Relaxed surfaces of Rh4SnMn5Au4 (P4/nmm)

Miller indices refer to the conventional cell with roughly a = 4.5 Å, c = 22.0 Å. A slab's termination, or an adsorbate's site, needn't be the most stable one. Unless it was free, the lattice is the bulk crystal's, which may come from another functional.

A (001) slab (8 Au, 10 Mn, 8 Rh and 2 Sn atoms, net moment 9.8 μB), relaxed in r2SCAN with the first 14 atoms held:
28
Lattice="4.4577 0 0 0 4.4577 0 0 0 34.4251" pbc="T T F"
Au 3.343 1.114 5.86
Au 1.114 3.343 5.86
Mn 1.114 1.114 7.401
Mn 3.343 3.343 7.429
Rh 3.343 1.114 8.937
Rh 1.114 3.343 8.937
Mn 3.343 3.343 10.446
Sn 1.114 1.114 10.47
Rh 3.343 1.114 12.02
Rh 1.114 3.343 12.02
Mn 1.114 1.114 13.594
Sn 3.343 3.343 13.57
Rh 3.343 1.114 15.106
Rh 1.114 3.343 15.106
Mn 1.114 1.114 16.576
Mn 3.343 3.343 16.601
Au 3.343 1.114 18.117
Au 1.114 3.343 18.117
Au 1.114 1.114 19.986
Au 3.343 3.343 19.982
Mn 3.343 1.114 21.556
Mn 1.114 3.343 21.556
Rh 1.114 1.114 23.004
Rh 3.343 3.343 23.004
Mn 3.343 1.114 24.483
Mn 1.114 3.343 24.483
Au 1.114 1.114 26.039
Au 3.343 3.343 26.042

A (001) slab with H added as an adsorbate (16 Au, 1 H, 20 Mn, 16 Rh and 4 Sn atoms, net moment 19.8 μB), relaxed in r2SCAN with the first 28 atoms held:
57
Lattice="4.4577 4.4577 0 -4.4577 4.4577 0 0 0 34.4251" pbc="T T F"
Au 1.114 1.114 5.892
Au -1.114 3.343 5.89
Au 3.343 3.343 5.89
Au 1.114 5.572 5.892
Mn -1.114 1.114 7.448
Mn -3.343 3.343 7.448
Mn 1.114 3.343 7.448
Mn -1.114 5.572 7.448
Rh 1.114 1.114 8.926
Rh -1.114 3.343 8.926
Rh 3.343 3.343 8.926
Rh 1.114 5.572 8.926
Mn -1.114 1.114 10.379
Mn -3.343 3.343 10.379
Mn 1.114 3.343 10.379
Mn -1.114 5.572 10.379
Au 1.114 1.114 11.928
Au -1.114 3.343 11.931
Au 3.343 3.343 11.931
Au 1.114 5.572 11.928
Au -1.114 1.114 13.805
Au -3.343 3.343 13.805
Au 1.114 3.343 13.805
Au -1.114 5.572 13.805
Mn 1.114 1.114 15.347
Mn -1.114 3.343 15.322
Mn 3.343 3.343 15.322
Mn 1.114 5.572 15.347
Rh -1.114 1.114 16.815
Rh -3.343 3.343 16.815
Rh 1.115 3.343 16.815
Rh -1.115 5.572 16.815
Mn -3.342 5.571 18.334
Mn 1.114 5.572 18.332
Sn -1.115 3.344 18.356
Sn -1.113 7.8 18.355
Rh -1.114 1.114 19.899
Rh 1.115 3.343 19.899
Rh -1.113 5.572 19.903
Rh 1.115 7.8 19.903
Sn 1.113 1.116 21.465
Mn -1.114 3.343 21.488
Mn 3.338 3.349 21.491
Sn 1.12 5.567 21.462
Rh -1.112 1.122 23.001
Rh 1.107 3.341 23.001
Rh -1.106 5.581 22.985
Rh 1.106 7.792 22.985
Mn -1.153 3.381 24.483
Mn -3.302 5.531 24.506
Mn 1.112 5.575 24.54
Mn -1.113 7.8 24.504
Au -1.064 1.156 26.017
Au 1.073 3.293 26.017
Au -3.339 3.347 26.119
Au -1.118 5.568 26.119
H 0.033 6.653 27.001

A (001) slab with H added as an adsorbate (16 Au, 1 H, 20 Mn, 16 Rh and 4 Sn atoms, net moment 20.3 μB), relaxed in r2SCAN with the first 28 atoms held:
57
Lattice="4.4577 4.4577 0 -4.4577 4.4577 0 0 0 34.4251" pbc="T T F"
Au -1.114 1.114 5.86
Au -3.343 3.343 5.86
Au 1.114 3.343 5.86
Au -1.114 5.572 5.86
Mn 1.114 1.114 7.401
Mn -1.114 3.343 7.429
Mn 3.343 3.343 7.429
Mn 1.114 5.572 7.401
Rh -1.114 1.114 8.937
Rh -3.343 3.343 8.937
Rh 1.114 3.343 8.937
Rh -1.114 5.572 8.937
Mn -1.114 3.343 10.446
Mn 3.343 3.343 10.446
Sn 1.114 1.114 10.47
Sn 1.114 5.572 10.47
Rh -1.114 1.114 12.02
Rh -3.343 3.343 12.02
Rh 1.114 3.343 12.02
Rh -1.114 5.572 12.02
Mn 1.114 1.114 13.594
Sn -1.114 3.343 13.57
Sn 3.343 3.343 13.57
Mn 1.114 5.572 13.594
Rh -1.114 1.114 15.106
Rh -3.343 3.343 15.106
Rh 1.114 3.343 15.106
Rh -1.114 5.572 15.106
Mn 1.113 1.113 16.576
Mn -1.114 3.344 16.602
Mn 3.345 3.345 16.601
Mn 1.114 5.571 16.577
Au -1.117 1.116 18.122
Au -3.341 3.341 18.122
Au 1.12 3.337 18.116
Au -1.121 5.578 18.116
Au 1.114 1.114 20.009
Au -1.112 3.346 19.988
Au 3.341 3.341 20.006
Au 1.11 5.568 19.992
Mn 1.104 3.352 21.574
Mn -1.106 5.562 21.574
Mn 3.338 5.576 21.569
Mn 1.118 7.795 21.569
Rh 1.119 1.119 23.004
Rh -1.121 3.337 23.027
Rh 3.337 3.337 23.005
Rh 1.119 5.577 23.028
Mn -1.078 1.079 24.482
Mn 1.114 3.34 24.499
Mn -3.379 3.379 24.482
Mn -1.118 5.571 24.499
Au -1.151 3.307 26.018
Au 1.149 5.606 26.013
Au 1.113 1.113 26.108
Au 3.344 3.344 26.107
H 2.227 2.227 26.997

A (001) slab with H added as an adsorbate (16 Au, 1 H, 20 Mn, 16 Rh and 4 Sn atoms, net moment 19.8 μB), relaxed in r2SCAN with the first 28 atoms held:
57
Lattice="4.4577 4.4577 0 -4.4577 4.4577 0 0 0 34.4251" pbc="T T F"
Au 1.114 1.114 5.892
Au -1.114 3.343 5.89
Au 3.343 3.343 5.89
Au 1.114 5.572 5.892
Mn -1.114 1.114 7.448
Mn -3.343 3.343 7.448
Mn 1.114 3.343 7.448
Mn -1.114 5.572 7.448
Rh 1.114 1.114 8.926
Rh -1.114 3.343 8.926
Rh 3.343 3.343 8.926
Rh 1.114 5.572 8.926
Mn -1.114 1.114 10.379
Mn -3.343 3.343 10.379
Mn 1.114 3.343 10.379
Mn -1.114 5.572 10.379
Au 1.114 1.114 11.928
Au -1.114 3.343 11.931
Au 3.343 3.343 11.931
Au 1.114 5.572 11.928
Au -1.114 1.114 13.805
Au -3.343 3.343 13.805
Au 1.114 3.343 13.805
Au -1.114 5.572 13.805
Mn 1.114 1.114 15.347
Mn -1.114 3.343 15.322
Mn 3.343 3.343 15.322
Mn 1.114 5.572 15.347
Rh -1.114 1.117 16.807
Rh -3.343 3.345 16.816
Rh 1.114 3.345 16.816
Rh -1.114 5.574 16.818
Mn 1.114 1.119 18.331
Mn 1.115 5.576 18.331
Sn -1.114 3.347 18.355
Sn 3.343 3.348 18.354
Rh -1.114 1.12 19.879
Rh -3.343 3.35 19.907
Rh 1.114 3.35 19.907
Rh -1.114 5.578 19.91
Mn -1.114 3.359 21.485
Sn -3.334 5.58 21.461
Sn 1.105 5.58 21.461
Mn -1.114 7.8 21.485
Rh -1.114 1.12 22.937
Rh -3.346 3.353 22.999
Rh 1.117 3.353 22.999
Rh -1.114 5.583 23.05
Mn 1.068 1.125 24.518
Mn -1.114 3.309 24.476
Mn 3.343 3.402 24.494
Mn 1.161 5.582 24.518
Au -3.331 3.35 26.023
Au 1.102 3.35 26.023
Au -1.114 5.582 26.004
Au -1.114 1.144 26.136
H -1.114 5.592 27.612

A (001) slab with O added as an adsorbate (16 Au, 20 Mn, 1 O, 16 Rh and 4 Sn atoms, net moment 19.1 μB), relaxed in r2SCAN with the first 28 atoms held:
57
Lattice="4.4577 4.4577 0 -4.4577 4.4577 0 0 0 34.4251" pbc="T T F"
Au 1.114 1.114 5.892
Au -1.114 3.343 5.89
Au 3.343 3.343 5.89
Au 1.114 5.572 5.892
Mn -1.114 1.114 7.448
Mn -3.343 3.343 7.448
Mn 1.114 3.343 7.448
Mn -1.114 5.572 7.448
Rh 1.114 1.114 8.926
Rh -1.114 3.343 8.926
Rh 3.343 3.343 8.926
Rh 1.114 5.572 8.926
Mn -1.114 1.114 10.379
Mn -3.343 3.343 10.379
Mn 1.114 3.343 10.379
Mn -1.114 5.572 10.379
Au 1.114 1.114 11.928
Au -1.114 3.343 11.931
Au 3.343 3.343 11.931
Au 1.114 5.572 11.928
Au -1.114 1.114 13.805
Au -3.343 3.343 13.805
Au 1.114 3.343 13.805
Au -1.114 5.572 13.805
Mn 1.114 1.114 15.347
Mn -1.114 3.343 15.322
Mn 3.343 3.343 15.322
Mn 1.114 5.572 15.347
Rh -1.115 1.114 16.815
Rh -3.343 3.342 16.815
Rh 1.114 3.344 16.815
Rh -1.114 5.572 16.815
Mn 1.114 1.114 18.333
Mn 1.114 5.572 18.336
Sn -1.114 3.343 18.355
Sn 3.343 3.343 18.355
Rh -1.115 1.114 19.901
Rh -3.343 3.343 19.901
Rh 1.114 3.344 19.901
Rh -1.114 5.572 19.901
Sn 1.114 1.114 21.471
Mn -1.114 3.343 21.485
Mn 3.343 3.343 21.485
Sn 1.114 5.572 21.476
Rh -1.104 1.114 22.995
Rh 1.114 3.333 22.995
Rh -3.343 3.354 22.995
Rh -1.125 5.572 22.995
Mn -1.114 3.343 24.464
Mn 3.343 3.343 24.464
Mn 1.114 5.572 24.484
Mn 1.114 1.114 24.657
Au 1.114 3.475 26.025
Au -0.983 5.572 26.025
Au 3.212 5.572 26.025
Au 1.114 7.67 26.025
O 1.114 1.114 26.585

A (001) slab with O added as an adsorbate (16 Au, 20 Mn, 1 O, 16 Rh and 4 Sn atoms, net moment 21.3 μB), relaxed in r2SCAN with the first 28 atoms held:
57
Lattice="4.4577 4.4577 0 -4.4577 4.4577 0 0 0 34.4251" pbc="T T F"
Au -1.114 1.114 5.86
Au -3.343 3.343 5.86
Au 1.114 3.343 5.86
Au -1.114 5.572 5.86
Mn 1.114 1.114 7.401
Mn -1.114 3.343 7.429
Mn 3.343 3.343 7.429
Mn 1.114 5.572 7.401
Rh -1.114 1.114 8.937
Rh -3.343 3.343 8.937
Rh 1.114 3.343 8.937
Rh -1.114 5.572 8.937
Mn -1.114 3.343 10.446
Mn 3.343 3.343 10.446
Sn 1.114 1.114 10.47
Sn 1.114 5.572 10.47
Rh -1.114 1.114 12.02
Rh -3.343 3.343 12.02
Rh 1.114 3.343 12.02
Rh -1.114 5.572 12.02
Mn 1.114 1.114 13.594
Sn -1.114 3.343 13.57
Sn 3.343 3.343 13.57
Mn 1.114 5.572 13.594
Rh -1.114 1.114 15.106
Rh -3.343 3.343 15.106
Rh 1.114 3.343 15.106
Rh -1.114 5.572 15.106
Mn -1.114 3.346 16.597
Mn -3.341 5.572 16.573
Mn 1.112 5.572 16.573
Mn -1.114 7.798 16.597
Au -1.114 1.114 18.105
Au -3.343 3.343 18.113
Au 1.114 3.343 18.113
Au -1.114 5.572 18.118
Au 1.113 1.114 19.987
Au -1.114 3.341 19.985
Au 3.343 3.346 19.985
Au 1.116 5.572 19.987
Mn -3.343 3.343 21.54
Mn 1.114 3.343 21.54
Mn -1.114 5.572 21.54
Mn -1.114 1.114 21.559
Rh 1.101 1.114 22.986
Rh -1.114 3.33 22.985
Rh 3.343 3.357 22.985
Rh 1.128 5.572 22.986
Mn -3.343 3.343 24.428
Mn 1.114 3.343 24.428
Mn -1.114 5.572 24.419
Mn -1.114 1.114 24.579
Au -1.114 3.481 25.977
Au -3.207 5.572 25.974
Au 0.978 5.572 25.974
Au -1.114 7.663 25.977
O -1.114 1.114 26.482

A (001) slab (16 Au, 20 Mn, 16 Rh and 4 Sn atoms, net moment 20.2 μB), relaxed in r2SCAN with the first 28 atoms held:
56
Lattice="4.4577 4.4577 0 -4.4577 4.4577 0 0 0 34.4251" pbc="T T F"
Au 1.114 1.114 5.892
Au -1.114 3.343 5.89
Au 3.343 3.343 5.89
Au 1.114 5.572 5.892
Mn -1.114 1.114 7.448
Mn -3.343 3.343 7.448
Mn 1.114 3.343 7.448
Mn -1.114 5.572 7.448
Rh 1.114 1.114 8.926
Rh -1.114 3.343 8.926
Rh 3.343 3.343 8.926
Rh 1.114 5.572 8.926
Mn -1.114 1.114 10.379
Mn -3.343 3.343 10.379
Mn 1.114 3.343 10.379
Mn -1.114 5.572 10.379
Au 1.114 1.114 11.928
Au -1.114 3.343 11.931
Au 3.343 3.343 11.931
Au 1.114 5.572 11.928
Au -1.114 1.114 13.805
Au -3.343 3.343 13.805
Au 1.114 3.343 13.805
Au -1.114 5.572 13.805
Mn 1.114 1.114 15.347
Mn -1.114 3.343 15.322
Mn 3.343 3.343 15.322
Mn 1.114 5.572 15.347
Rh -1.115 1.114 16.815
Rh -3.343 3.343 16.815
Rh 1.114 3.343 16.815
Rh -1.114 5.572 16.815
Mn 1.114 1.114 18.335
Mn 1.114 5.572 18.336
Sn -1.114 3.343 18.359
Sn 3.343 3.343 18.359
Rh -1.115 1.114 19.903
Rh -3.343 3.342 19.903
Rh 1.114 3.344 19.903
Rh -1.114 5.572 19.903
Sn 1.114 1.114 21.468
Mn -1.114 3.343 21.497
Mn 3.343 3.343 21.497
Sn 1.114 5.572 21.47
Rh -1.113 1.114 22.999
Rh -3.343 3.345 22.999
Rh 1.114 3.342 22.999
Rh -1.116 5.572 22.999
Mn 1.114 1.114 24.546
Mn -1.114 3.343 24.508
Mn 3.343 3.343 24.508
Mn 1.114 5.572 24.529
Au 1.114 3.353 26.072
Au -1.105 5.572 26.072
Au 3.334 5.572 26.072
Au 1.114 7.792 26.072
